Relaxed structures from a DFT study of these cases:
- a 2-atom Co cluster on α-cristobalite SiO2(101) with 4.9 Si-CH3 per nm²
- a single Co adatom on α-cristobalite SiO2(101) with 4.9 Si-CH3 per nm²
- a 3-atom Co cluster on α-cristobalite SiO2(101) with 4.9 Si-CH3 per nm²
- a 4-atom Co cluster on α-cristobalite SiO2(101) with 4.9 Si-CH3 per nm²
- a 5-atom Co cluster on α-cristobalite SiO2(101) with 4.9 Si-CH3 per nm²
- a 6-atom Co cluster on α-cristobalite SiO2(101) with 4.9 Si-CH3 per nm²

They can include metastable forms and reference structures, such as a clean host or a free molecule. Learned potentials proposed many of the starting structures, and made any amorphous part.

A clean slab (C8H32O56Si32), relaxed in r2SCAN+rVV10 with the first 40 atoms held:
128
Lattice="12.8567 0 0 -2.0524 12.6918 0 0 0 27.8" pbc="T T F"
H 7.08 2.814 2
H 3.353 5.987 2
H -0.375 9.16 2
H 8.755 12.333 2
H 1.73 0.184 2.474
H 10.859 3.357 2.474
H 7.132 6.53 2.474
H 3.405 9.703 2.474
O 5.86 1.102 3.332
O 2.133 4.275 3.332
O 11.262 7.448 3.332
O 7.535 10.621 3.332
Si 6.589 2.542 3.355
Si 2.862 5.715 3.355
Si -0.866 8.888 3.355
Si 8.264 12.061 3.355
Si 2.254 0.294 3.843
O 9.267 0.518 3.773
Si 11.383 3.467 3.843
O 5.539 3.691 3.773
Si 7.656 6.64 3.843
O 1.812 6.864 3.773
Si 3.929 9.813 3.843
O 10.941 10.037 3.773
O 0 2.816 3.898
O 9.129 5.989 3.898
O 5.402 9.162 3.898
O 1.675 12.335 3.898
Si 5.232 0.017 4.345
O 2.383 1.84 4.29
Si 1.505 3.19 4.345
O 11.512 5.013 4.29
Si 10.634 6.363 4.345
O 7.785 8.186 4.29
Si 6.907 9.536 4.345
O 4.058 11.359 4.29
O 7.806 2.577 4.414
O 4.078 5.75 4.414
O 0.351 8.923 4.414
O 9.481 12.096 4.414
Si 9.103 1.72 4.841
Si 5.376 4.893 4.841
Si 1.648 8.066 4.841
Si 10.778 11.239 4.841
O 10.408 2.673 4.865
O 6.681 5.846 4.865
O 2.953 9.019 4.865
O -0.774 12.192 4.865
O 5.275 0.633 5.842
O 1.548 3.805 5.842
O 10.677 6.979 5.842
O 6.95 10.151 5.842
O 8.891 1.122 6.322
O 5.164 4.295 6.322
O 1.436 7.468 6.322
O 10.566 10.64 6.322
Si 4.744 0.362 7.34
Si 1.016 3.535 7.34
Si 10.146 6.707 7.34
Si 6.419 9.881 7.34
O 0.263 2.108 7.365
O 9.393 5.281 7.363
O 5.665 8.454 7.365
O 1.938 11.627 7.363
O 11.006 0.59 7.82
Si 9.543 1.272 7.79
O 3.711 1.525 7.768
O 7.279 3.764 7.82
Si 5.816 4.445 7.79
O -0.016 4.699 7.767
O 3.551 6.936 7.82
Si 2.088 7.618 7.79
O 9.113 7.871 7.768
O -0.176 10.11 7.82
Si -1.639 10.791 7.79
O 5.386 11.045 7.767
O 9.697 2.824 8.224
O 5.969 5.997 8.224
O 2.243 9.17 8.224
O -1.485 12.343 8.224
Si 12.494 0.98 8.346
Si 8.768 4.153 8.346
Si 5.04 7.325 8.346
Si 1.313 10.499 8.346
O 5.956 0.393 8.414
O 2.229 3.567 8.413
O 11.358 6.739 8.414
O 7.632 9.913 8.413
O 8.573 0.524 8.84
O 4.847 3.696 8.84
O 1.119 6.87 8.84
O 10.249 10.042 8.84
Si 3.548 2.723 8.854
Si -0.179 5.896 8.854
Si 8.95 9.069 8.854
Si 5.223 12.242 8.854
C 12.41 1.55 10.099
C 8.686 4.726 10.097
C 4.955 7.896 10.099
C 1.231 11.072 10.097
H 11.576 2.245 10.217
H 7.869 5.443 10.209
H 4.122 8.591 10.217
H 0.415 11.789 10.209
H 0.461 2.061 10.422
H 9.604 5.213 10.426
H 5.863 8.407 10.422
H 2.15 11.559 10.426
C 3.378 2.091 10.575
C -0.346 5.26 10.574
C 8.78 8.437 10.575
C 5.056 11.606 10.574
H 2.568 1.369 10.676
H 11.714 4.524 10.67
H 7.97 7.715 10.676
H 4.259 10.87 10.67
H 12.237 0.703 10.766
H 8.486 3.884 10.764
H 4.782 7.049 10.766
H 1.032 10.23 10.764
H 4.305 1.599 10.879
H 0.589 4.784 10.88
H 9.707 7.945 10.879
H 5.991 11.13 10.88
H 3.193 2.913 11.27
H -0.548 6.077 11.27
H 8.595 9.259 11.27
H 4.855 12.423 11.27

A slab (C8CoH32O56Si32, net moment 3 μB), relaxed in r2SCAN+rVV10 with the first 40 atoms held:
129
Lattice="12.8567 0 0 -2.0524 12.6918 0 0 0 27.8" pbc="T T F"
H 7.08 2.814 2
H 3.353 5.987 2
H -0.375 9.16 2
H 8.755 12.333 2
H 1.73 0.184 2.474
H 10.859 3.357 2.474
H 7.132 6.53 2.474
H 3.405 9.703 2.474
O 5.86 1.102 3.332
O 2.133 4.275 3.332
O 11.262 7.448 3.332
O 7.535 10.621 3.332
Si 6.589 2.542 3.355
Si 2.862 5.715 3.355
Si -0.866 8.888 3.355
Si 8.264 12.061 3.355
Si 2.254 0.294 3.843
O 9.266 0.518 3.774
Si 11.383 3.467 3.843
O 5.539 3.691 3.774
Si 7.656 6.64 3.843
O 1.812 6.864 3.774
Si 3.929 9.813 3.843
O 10.942 10.037 3.774
O 0 2.816 3.898
O 9.129 5.989 3.898
O 5.402 9.162 3.898
O 1.675 12.335 3.898
Si 5.232 0.017 4.345
O 2.383 1.84 4.29
Si 1.505 3.19 4.345
O 11.512 5.013 4.29
Si 10.634 6.363 4.345
O 7.785 8.186 4.29
Si 6.907 9.536 4.345
O 4.058 11.359 4.29
O 7.806 2.577 4.414
O 4.078 5.75 4.414
O 0.351 8.923 4.414
O 9.48 12.096 4.414
Si 9.102 1.721 4.84
Si 5.376 4.893 4.842
Si 1.649 8.066 4.841
Si 10.778 11.239 4.84
O 10.409 2.67 4.865
O 6.68 5.846 4.863
O 2.953 9.019 4.864
O -0.776 12.194 4.865
O 5.274 0.632 5.842
O 1.551 3.806 5.841
O 10.675 6.974 5.843
O 6.95 10.153 5.841
O 8.884 1.125 6.32
O 5.17 4.294 6.322
O 1.439 7.468 6.322
O 10.568 10.64 6.321
Si 4.747 0.36 7.342
Si 1.022 3.543 7.34
Si 10.151 6.707 7.345
Si 6.423 9.879 7.341
O 0.259 2.117 7.36
O 9.401 5.28 7.381
O 5.674 8.451 7.365
O 1.939 11.627 7.366
O 10.998 0.59 7.806
Si 9.531 1.274 7.788
O 3.715 1.524 7.77
O 7.283 3.764 7.825
Si 5.819 4.445 7.792
O -0.012 4.702 7.768
O 3.558 6.939 7.814
Si 2.095 7.619 7.788
O 9.121 7.874 7.769
O -0.172 10.111 7.821
Si -1.636 10.784 7.788
O 5.389 11.041 7.769
O 9.698 2.82 8.231
O 5.972 5.996 8.224
O 2.245 9.17 8.222
O -1.487 12.343 8.215
Si 12.489 0.971 8.306
Si 5.045 7.326 8.348
Si 1.317 10.498 8.35
O 5.962 0.391 8.411
O 2.227 3.556 8.417
Si 8.769 4.153 8.361
O 11.37 6.747 8.41
O 7.639 9.915 8.409
O 8.575 0.517 8.839
O 4.846 3.697 8.837
O 1.129 6.867 8.839
O 10.25 10.046 8.841
Si 3.552 2.72 8.86
Si -0.173 5.9 8.857
Si 8.953 9.069 8.859
Si 5.223 12.235 8.86
C 12.386 1.531 10.08
C 8.686 4.713 10.115
C 4.958 7.896 10.099
C 1.233 11.065 10.102
H 11.557 2.252 10.155
H 7.847 5.4 10.24
H 4.131 8.598 10.216
H 0.399 11.759 10.225
H 0.459 1.998 10.424
H 9.59 5.229 10.438
H 5.869 8.397 10.426
H 2.14 11.576 10.426
C 3.384 2.09 10.58
C -0.341 5.259 10.572
C 8.784 8.435 10.577
C 5.057 11.605 10.579
H 12.162 0.633 10.687
H 2.604 1.335 10.68
H 11.678 4.569 10.685
H 7.981 7.705 10.674
H 4.251 10.879 10.682
H 8.526 3.862 10.781
H 4.776 7.05 10.766
H 1.062 10.218 10.769
H 4.325 1.635 10.896
H 0.568 4.727 10.86
H 9.714 7.951 10.883
H 5.987 11.118 10.882
H 3.159 2.904 11.272
H -0.484 6.074 11.284
H 8.59 9.253 11.274
H 4.872 12.425 11.275
Co 11.982 1.947 12.334

A slab (C8CoH32O56Si32, net moment 3 μB), relaxed in r2SCAN+rVV10 with the first 40 atoms held:
129
Lattice="12.8567 0 0 -2.0524 12.6918 0 0 0 27.8" pbc="T T F"
H 7.08 2.814 2
H 3.353 5.987 2
H -0.375 9.16 2
H 8.755 12.333 2
H 1.73 0.184 2.474
H 10.859 3.357 2.474
H 7.132 6.53 2.474
H 3.405 9.703 2.474
O 5.86 1.102 3.332
O 2.133 4.275 3.332
O 11.262 7.448 3.332
O 7.535 10.621 3.332
Si 6.589 2.542 3.355
Si 2.862 5.715 3.355
Si -0.866 8.888 3.355
Si 8.264 12.061 3.355
Si 2.254 0.294 3.843
O 9.266 0.518 3.774
Si 11.383 3.467 3.843
O 5.539 3.691 3.774
Si 7.656 6.64 3.843
O 1.812 6.864 3.774
Si 3.929 9.813 3.843
O 10.942 10.037 3.774
O 0 2.816 3.898
O 9.129 5.989 3.898
O 5.402 9.162 3.898
O 1.675 12.335 3.898
Si 5.232 0.017 4.345
O 2.383 1.84 4.29
Si 1.505 3.19 4.345
O 11.512 5.013 4.29
Si 10.634 6.363 4.345
O 7.785 8.186 4.29
Si 6.907 9.536 4.345
O 4.058 11.359 4.29
O 7.806 2.577 4.414
O 4.078 5.75 4.414
O 0.351 8.923 4.414
O 9.48 12.096 4.414
Si 9.102 1.718 4.846
Si 5.375 4.894 4.84
Si 1.648 8.067 4.842
Si 10.778 11.239 4.84
O 10.407 2.669 4.867
O 6.68 5.846 4.864
O 2.954 9.02 4.864
O -0.774 12.191 4.864
O 5.266 0.641 5.837
O 1.555 3.82 5.836
O 10.674 6.989 5.837
O 6.969 10.143 5.84
O 8.898 1.125 6.342
O 5.165 4.292 6.318
O 1.438 7.48 6.327
O 10.559 10.643 6.319
Si 4.74 0.397 7.34
O 0.251 2.13 7.33
Si 1.01 3.555 7.331
Si 10.136 6.738 7.338
Si 6.433 9.912 7.34
O 9.362 5.322 7.361
O 5.637 8.514 7.414
O 1.958 11.654 7.409
O 5.43 11.13 7.696
Si 9.565 1.318 7.798
O 3.715 1.565 7.763
O 7.268 3.781 7.837
Si 5.809 4.472 7.787
O -0.021 4.722 7.753
O 3.547 6.958 7.83
Si 2.082 7.636 7.799
O 9.118 7.917 7.761
O -0.17 10.13 7.799
Si -1.634 10.809 7.781
O 11.014 0.624 7.864
O 9.69 2.869 8.211
O 5.976 6.031 8.183
O 2.239 9.188 8.236
O -1.472 12.365 8.192
Si 12.525 1.009 8.348
O 5.981 0.463 8.385
O 2.211 3.578 8.418
Si 8.752 4.198 8.357
O 11.35 6.757 8.408
Si 5.034 7.344 8.363
O 7.637 9.955 8.418
Si 1.306 10.515 8.363
O 4.825 3.75 8.84
O 1.109 6.886 8.842
O 10.258 10.076 8.844
Si 5.202 12.261 8.825
O 8.585 0.561 8.894
Si 3.543 2.756 8.859
Si -0.189 5.91 8.851
Si 8.957 9.105 8.861
C 12.541 1.606 10.089
C 8.684 4.763 10.107
C 4.96 7.84 10.138
C 1.174 11.071 10.118
H 7.835 5.435 10.247
H 0.316 11.739 10.219
H 0.607 2.134 10.333
H 11.708 2.295 10.252
H 4.108 8.5 10.309
H 9.586 5.294 10.413
H 5.859 8.361 10.47
H 4.123 10.824 10.467
C 4.965 11.52 10.491
H 2.055 11.609 10.467
C 3.411 2.109 10.577
C -0.365 5.271 10.567
C 8.783 8.472 10.578
H 2.647 1.341 10.686
H 11.679 4.553 10.668
H 7.982 7.739 10.675
H 12.414 0.779 10.79
H 8.556 3.902 10.77
H 4.828 6.955 10.766
H 1.011 10.217 10.778
H 5.855 10.962 10.792
Co 9.229 0.93 10.879
H 4.371 1.675 10.87
H 0.56 4.776 10.872
H 9.714 7.992 10.89
H 3.188 2.917 11.277
H -0.547 6.093 11.263
H 8.584 9.295 11.268
H 4.768 12.272 11.259

A slab (C8CoH32O56Si32, net moment 3 μB), relaxed in r2SCAN+rVV10 with the first 40 atoms held:
129
Lattice="12.8567 0 0 -2.0524 12.6918 0 0 0 27.8" pbc="T T F"
H 7.08 2.814 2
H 3.353 5.987 2
H -0.375 9.16 2
H 8.755 12.333 2
H 1.73 0.184 2.474
H 10.859 3.357 2.474
H 7.132 6.53 2.474
H 3.405 9.703 2.474
O 5.86 1.102 3.332
O 2.133 4.275 3.332
O 11.262 7.448 3.332
O 7.535 10.621 3.332
Si 6.589 2.542 3.355
Si 2.862 5.715 3.355
Si -0.866 8.888 3.355
Si 8.264 12.061 3.355
Si 2.254 0.294 3.843
O 9.266 0.518 3.774
Si 11.383 3.467 3.843
O 5.539 3.691 3.774
Si 7.656 6.64 3.843
O 1.812 6.864 3.774
Si 3.929 9.813 3.843
O 10.942 10.037 3.774
O 0 2.816 3.898
O 9.129 5.989 3.898
O 5.402 9.162 3.898
O 1.675 12.335 3.898
Si 5.232 0.017 4.345
O 2.383 1.84 4.29
Si 1.505 3.19 4.345
O 11.512 5.013 4.29
Si 10.634 6.363 4.345
O 7.785 8.186 4.29
Si 6.907 9.536 4.345
O 4.058 11.359 4.29
O 7.806 2.577 4.414
O 4.078 5.75 4.414
O 0.351 8.923 4.414
O 9.48 12.096 4.414
Si 9.104 1.72 4.843
Si 5.376 4.893 4.842
Si 1.648 8.067 4.84
Si 10.777 11.239 4.843
O 10.409 2.674 4.866
O 6.681 5.845 4.865
O 2.953 9.018 4.867
O -0.774 12.191 4.865
O 5.268 0.626 5.842
O 1.558 3.801 5.847
O 10.672 6.988 5.836
O 6.953 10.162 5.837
O 8.903 1.122 6.325
O 5.16 4.296 6.322
O 1.434 7.462 6.321
O 10.565 10.643 6.325
Si 4.743 0.356 7.344
Si 1.039 3.511 7.345
Si 10.17 6.705 7.342
O 5.715 8.428 7.344
Si 6.434 9.871 7.338
O 0.33 2.069 7.379
O 9.458 5.261 7.388
O 1.951 11.613 7.387
O 11.03 0.594 7.815
Si 9.558 1.26 7.794
O 3.7 1.52 7.759
O 7.311 3.768 7.77
Si 5.838 4.428 7.782
O -0.028 4.646 7.773
O 3.59 6.944 7.777
Si 2.123 7.605 7.771
O 9.122 7.843 7.794
O -0.167 10.094 7.801
Si -1.632 10.773 7.793
O 5.384 11.014 7.783
O 9.706 2.806 8.247
O 5.982 5.974 8.236
O 2.232 9.144 8.241
Si 8.783 4.141 8.349
Si 5.075 7.319 8.342
O -1.478 12.316 8.253
O 5.971 0.394 8.4
Si 12.517 0.962 8.363
O 2.263 3.595 8.43
O 11.424 6.767 8.37
O 7.656 9.912 8.402
Si 1.311 10.482 8.357
O 8.593 0.49 8.831
O 4.901 3.638 8.829
Si -0.173 5.862 8.84
O 1.193 6.773 8.824
O 10.268 10.01 8.843
Si 3.58 2.702 8.875
Si 8.957 9.055 8.866
Si 5.226 12.229 8.855
C 12.427 1.559 10.106
C 8.647 4.708 10.099
C 4.986 7.928 10.077
C 1.21 11.023 10.115
H 11.592 2.255 10.21
Co 2.2 5.254 10.184
H 7.807 5.399 10.195
H 4.156 8.63 10.176
H 0.38 11.72 10.243
H 0.477 2.077 10.425
H 5.898 8.441 10.387
H 9.542 5.219 10.456
H 2.118 11.521 10.458
H 2.586 1.293 10.634
C 3.416 1.996 10.563
H 11.653 4.534 10.622
C -0.414 5.287 10.575
C 8.775 8.435 10.589
C 5.043 11.621 10.582
H 7.979 7.697 10.687
H 4.237 10.896 10.687
H 12.252 0.725 10.789
H 4.336 1.46 10.81
H 8.454 3.858 10.758
H 4.794 7.098 10.762
H 1.029 10.162 10.763
H 9.709 7.964 10.906
H 5.969 11.139 10.902
H 0.48 4.812 11.051
H -0.689 6.122 11.222
H 3.268 2.787 11.302
H 8.567 9.257 11.277
H 4.847 12.453 11.262

A slab (C8CoH32O56Si32, net moment 1 μB), relaxed in r2SCAN+rVV10 with the first 40 atoms held:
129
Lattice="12.8567 0 0 -2.0524 12.6918 0 0 0 27.8" pbc="T T F"
H 7.08 2.814 2
H 3.353 5.987 2
H -0.375 9.16 2
H 8.755 12.333 2
H 1.73 0.184 2.474
H 10.859 3.357 2.474
H 7.132 6.53 2.474
H 3.405 9.703 2.474
O 5.86 1.102 3.332
O 2.133 4.275 3.332
O 11.262 7.448 3.332
O 7.535 10.621 3.332
Si 6.589 2.542 3.355
Si 2.862 5.715 3.355
Si -0.866 8.888 3.355
Si 8.264 12.061 3.355
Si 2.254 0.294 3.843
O 9.266 0.518 3.774
Si 11.383 3.467 3.843
O 5.539 3.691 3.774
Si 7.656 6.64 3.843
O 1.812 6.864 3.774
Si 3.929 9.813 3.843
O 10.942 10.037 3.774
O 0 2.816 3.898
O 9.129 5.989 3.898
O 5.402 9.162 3.898
O 1.675 12.335 3.898
Si 5.232 0.017 4.345
O 2.383 1.84 4.29
Si 1.505 3.19 4.345
O 11.512 5.013 4.29
Si 10.634 6.363 4.345
O 7.785 8.186 4.29
Si 6.907 9.536 4.345
O 4.058 11.359 4.29
O 7.806 2.577 4.414
O 4.078 5.75 4.414
O 0.351 8.923 4.414
O 9.48 12.096 4.414
Si 9.105 1.721 4.842
Si 5.376 4.895 4.84
Si 1.647 8.065 4.84
Si 10.777 11.239 4.841
O 10.408 2.674 4.865
O 6.68 5.848 4.863
O 2.952 9.02 4.865
O -0.772 12.188 4.865
O 5.31 0.602 5.847
O 10.671 6.983 5.839
O 6.915 10.164 5.843
O 1.556 3.786 5.853
O 8.906 1.129 6.329
O 5.164 4.302 6.318
O 1.429 7.462 6.316
O 10.554 10.643 6.32
Si 4.664 0.418 7.304
Si 10.126 6.745 7.339
Si 6.379 9.931 7.347
O 0.204 2.154 7.386
Si 1.021 3.549 7.362
O 9.336 5.339 7.38
O 5.594 8.526 7.403
O 1.864 11.691 7.416
O 3.688 1.646 7.602
O 0.016 4.756 7.748
O 9.112 7.938 7.74
Si 9.531 1.326 7.804
O 7.251 3.787 7.845
Si 5.79 4.48 7.794
O 3.526 6.949 7.838
Si 2.07 7.643 7.784
O -0.209 10.118 7.837
Si -1.664 10.819 7.792
O 5.363 11.129 7.775
O 10.975 0.618 7.909
O 9.688 2.882 8.207
O 5.962 6.044 8.191
O 2.242 9.209 8.163
O -1.494 12.375 8.192
O 5.855 0.465 8.445
Si 12.489 1.008 8.379
Si 8.738 4.196 8.36
O 11.335 6.757 8.415
Si 5.012 7.351 8.36
O 7.594 9.957 8.415
Si 1.28 10.504 8.358
O 2.202 3.545 8.47
O 8.499 0.628 8.844
O 4.803 3.761 8.834
Si 8.922 9.114 8.846
O 10.207 10.104 8.85
Si 5.176 12.327 8.846
Si 3.558 2.703 8.856
Si -0.188 5.931 8.851
O 1.084 6.944 8.851
C 12.49 1.536 10.144
C 8.661 4.734 10.121
C 4.934 7.884 10.127
C 1.203 10.951 10.145
H 11.722 2.293 10.312
H 7.845 5.447 10.252
H 4.061 8.524 10.276
H 0.436 11.703 10.328
C 3.655 1.817 10.437
H 0.595 1.954 10.447
H 5.818 8.44 10.441
Co 5.251 0.645 10.498
H 9.58 5.21 10.463
H 2.794 1.164 10.617
H 11.695 4.551 10.65
C -0.352 5.275 10.562
H 7.94 7.722 10.634
C 8.746 8.45 10.553
H 4.465 10.754 10.618
H 2.144 11.332 10.561
C 4.902 11.753 10.582
H 0.945 10.059 10.723
H 12.269 0.684 10.792
H 8.459 3.875 10.766
H 4.823 7.018 10.783
H 0.575 4.778 10.855
H 9.674 7.958 10.852
H 5.878 11.708 11.074
H 3.68 2.528 11.27
H -0.54 6.084 11.271
H 8.551 9.257 11.264
H 4.317 12.373 11.354
H 5.012 0.737 11.943

A clean slab (C8H32O56Si32), relaxed in PBEsol with the first 40 atoms held:
128
Lattice="12.8567 0 0 -2.0524 12.6918 0 0 0 27.8" pbc="T T F"
H 7.08 2.814 2
H 3.353 5.987 2
H -0.375 9.16 2
H 8.755 12.333 2
H 1.73 0.184 2.474
H 10.859 3.357 2.474
H 7.132 6.53 2.474
H 3.405 9.703 2.474
O 5.86 1.102 3.332
O 2.133 4.275 3.332
O 11.262 7.448 3.332
O 7.535 10.621 3.332
Si 6.589 2.542 3.355
Si 2.862 5.715 3.355
Si -0.866 8.888 3.355
Si 8.264 12.061 3.355
Si 2.254 0.295 3.843
O 9.267 0.518 3.773
Si 11.383 3.467 3.843
O 5.539 3.691 3.773
Si 7.656 6.64 3.843
O 1.812 6.864 3.773
Si 3.929 9.813 3.843
O 10.941 10.037 3.773
O 0 2.816 3.898
O 9.129 5.989 3.898
O 5.402 9.162 3.898
O 1.675 12.335 3.898
Si 5.232 0.017 4.345
O 2.383 1.84 4.29
Si 1.505 3.19 4.345
O 11.512 5.013 4.29
Si 10.634 6.363 4.345
O 7.785 8.186 4.29
Si 6.907 9.536 4.345
O 4.058 11.359 4.29
O 7.806 2.578 4.414
O 4.078 5.75 4.414
O 0.351 8.923 4.414
O 9.481 12.096 4.414
Si 9.106 1.719 4.854
O 10.415 2.675 4.882
Si 5.379 4.892 4.854
O 6.687 5.847 4.882
Si 1.652 8.065 4.854
O 2.96 9.02 4.882
Si 10.781 11.238 4.854
O -0.767 12.193 4.882
O 5.274 0.625 5.855
O 1.546 3.797 5.855
O 10.676 6.97 5.855
O 6.948 10.143 5.855
O 8.892 1.128 6.345
O 5.165 4.301 6.345
O 1.437 7.474 6.345
O 10.567 10.647 6.345
Si 4.746 0.359 7.364
O 0.263 2.102 7.404
Si 1.019 3.532 7.364
O 9.392 5.275 7.404
Si 10.148 6.705 7.364
O 5.665 8.448 7.404
Si 6.421 9.878 7.364
O 1.938 11.621 7.404
Si 9.546 1.274 7.822
O 3.707 1.528 7.788
Si 5.818 4.447 7.822
O -0.021 4.701 7.788
Si 2.091 7.62 7.822
O 9.109 7.874 7.788
Si -1.636 10.793 7.822
O 5.381 11.047 7.788
O 11.008 0.578 7.856
O 7.281 3.751 7.856
O 3.554 6.923 7.856
O -0.174 10.096 7.856
O 9.711 2.824 8.28
O 5.983 5.997 8.28
O 2.256 9.17 8.28
O -1.471 12.343 8.28
O 5.959 0.405 8.447
Si 12.494 0.979 8.401
O 2.232 3.578 8.447
Si 8.766 4.152 8.401
O 11.361 6.751 8.447
Si 5.039 7.325 8.401
O 7.634 9.924 8.447
Si 1.312 10.498 8.401
O 8.579 0.524 8.884
Si 3.549 2.72 8.89
O 4.851 3.697 8.884
Si -0.178 5.893 8.89
O 1.124 6.87 8.884
Si 8.951 9.066 8.89
O 10.254 10.043 8.884
Si 5.224 12.239 8.89
C 12.405 1.541 10.159
C 8.677 4.714 10.159
C 4.95 7.887 10.159
C 1.223 11.06 10.159
H 11.611 2.297 10.263
H 7.884 5.47 10.263
H 4.156 8.643 10.263
H 0.429 11.816 10.263
H 0.491 1.987 10.506
H 9.621 5.16 10.506
H 5.894 8.333 10.506
H 2.166 11.506 10.506
C 3.376 2.092 10.617
C -0.352 5.265 10.617
C 8.778 8.438 10.617
C 5.051 11.611 10.617
H 2.551 1.372 10.72
H 11.68 4.545 10.72
H 7.953 7.718 10.72
H 4.226 10.891 10.72
H 12.157 0.693 10.815
H 8.43 3.866 10.815
H 4.703 7.039 10.815
H 0.975 10.212 10.815
H 4.306 1.588 10.92
H 0.579 4.761 10.92
H 9.709 7.934 10.92
H 5.981 11.107 10.92
H 3.199 2.926 11.314
H -0.528 6.099 11.314
H 8.602 9.272 11.314
H 4.874 12.445 11.314

A slab (C8CoH32O56Si32, net moment 3 μB), relaxed in PBEsol with the first 40 atoms held:
129
Lattice="12.8567 0 0 -2.0524 12.6918 0 0 0 27.8" pbc="T T F"
H 7.08 2.814 2
H 3.353 5.987 2
H -0.375 9.16 2
H 8.755 12.333 2
H 1.73 0.184 2.474
H 10.859 3.357 2.474
H 7.132 6.53 2.474
H 3.405 9.703 2.474
O 5.86 1.102 3.332
O 2.133 4.275 3.332
O 11.262 7.448 3.332
O 7.535 10.621 3.332
Si 6.589 2.542 3.355
Si 2.862 5.715 3.355
Si -0.866 8.888 3.355
Si 8.264 12.061 3.355
Si 2.254 0.294 3.843
O 9.266 0.518 3.774
Si 11.383 3.467 3.843
O 5.539 3.691 3.774
Si 7.656 6.64 3.843
O 1.812 6.864 3.774
Si 3.929 9.813 3.843
O 10.942 10.037 3.774
O 0 2.816 3.898
O 9.129 5.989 3.898
O 5.402 9.162 3.898
O 1.675 12.335 3.898
Si 5.232 0.017 4.345
O 2.383 1.84 4.29
Si 1.505 3.19 4.345
O 11.512 5.013 4.29
Si 10.634 6.363 4.345
O 7.785 8.186 4.29
Si 6.907 9.536 4.345
O 4.058 11.359 4.29
O 7.806 2.577 4.414
O 4.078 5.75 4.414
O 0.351 8.923 4.414
O 9.48 12.096 4.414
Si 9.104 1.717 4.857
O 10.414 2.671 4.884
Si 5.378 4.893 4.854
O 6.686 5.848 4.881
Si 1.651 8.066 4.855
O 2.96 9.022 4.881
Si 10.781 11.238 4.853
O -0.767 12.193 4.881
O 10.678 6.982 5.849
O 5.266 0.63 5.852
O 1.552 3.805 5.851
O 6.963 10.139 5.853
O 5.166 4.299 6.343
O 1.439 7.481 6.348
O 10.56 10.649 6.344
O 8.895 1.126 6.359
Si 4.74 0.39 7.364
O 0.251 2.122 7.388
Si 1.014 3.55 7.36
O 9.359 5.318 7.392
Si 10.142 6.733 7.359
O 5.637 8.503 7.444
Si 6.437 9.904 7.365
O 1.948 11.647 7.444
O 5.428 11.123 7.737
Si 9.571 1.323 7.819
O 3.712 1.564 7.785
Si 5.814 4.471 7.821
O -0.022 4.724 7.774
Si 2.086 7.634 7.828
O 9.117 7.917 7.778
O -0.17 10.113 7.838
Si -1.633 10.809 7.816
O 11.013 0.602 7.887
O 7.273 3.766 7.87
O 3.55 6.941 7.866
O 9.716 2.874 8.244
O 5.992 6.029 8.245
O 2.255 9.186 8.283
O -1.46 12.362 8.256
O 5.975 0.456 8.428
Si 12.516 1.002 8.41
Si 8.756 4.196 8.404
O 11.351 6.763 8.444
Si 5.034 7.342 8.415
Si 1.305 10.509 8.415
O 2.216 3.589 8.453
O 7.64 9.955 8.454
O 8.582 0.579 8.929
Si 3.546 2.75 8.897
O 4.834 3.747 8.886
Si -0.187 5.906 8.889
O 1.113 6.889 8.886
Si 8.96 9.094 8.897
O 10.263 10.072 8.891
Si 5.204 12.257 8.873
C 12.482 1.567 10.164
C 8.694 4.73 10.166
C 4.955 7.85 10.188
C 1.182 11.047 10.178
H 11.681 2.313 10.3
H 7.844 5.414 10.326
H 4.15 8.587 10.332
H 0.354 11.767 10.284
H 0.578 2.024 10.476
H 9.615 5.238 10.49
H 5.897 8.299 10.539
H 2.1 11.528 10.546
C 3.399 2.111 10.62
C -0.362 5.271 10.611
C 8.782 8.461 10.618
H 4.156 10.883 10.633
C 5.016 11.571 10.572
H 2.62 1.342 10.722
H 11.66 4.563 10.718
H 7.969 7.727 10.715
H 12.253 0.722 10.833
H 8.55 3.832 10.801
H 4.735 6.974 10.819
H 0.961 10.18 10.821
Co 9.036 1.074 10.892
H 4.36 1.669 10.928
H 0.563 4.754 10.911
H 9.718 7.973 10.932
H 5.921 11.013 10.861
H 3.17 2.932 11.317
H -0.524 6.105 11.311
H 8.586 9.294 11.311
H 4.871 12.378 11.315
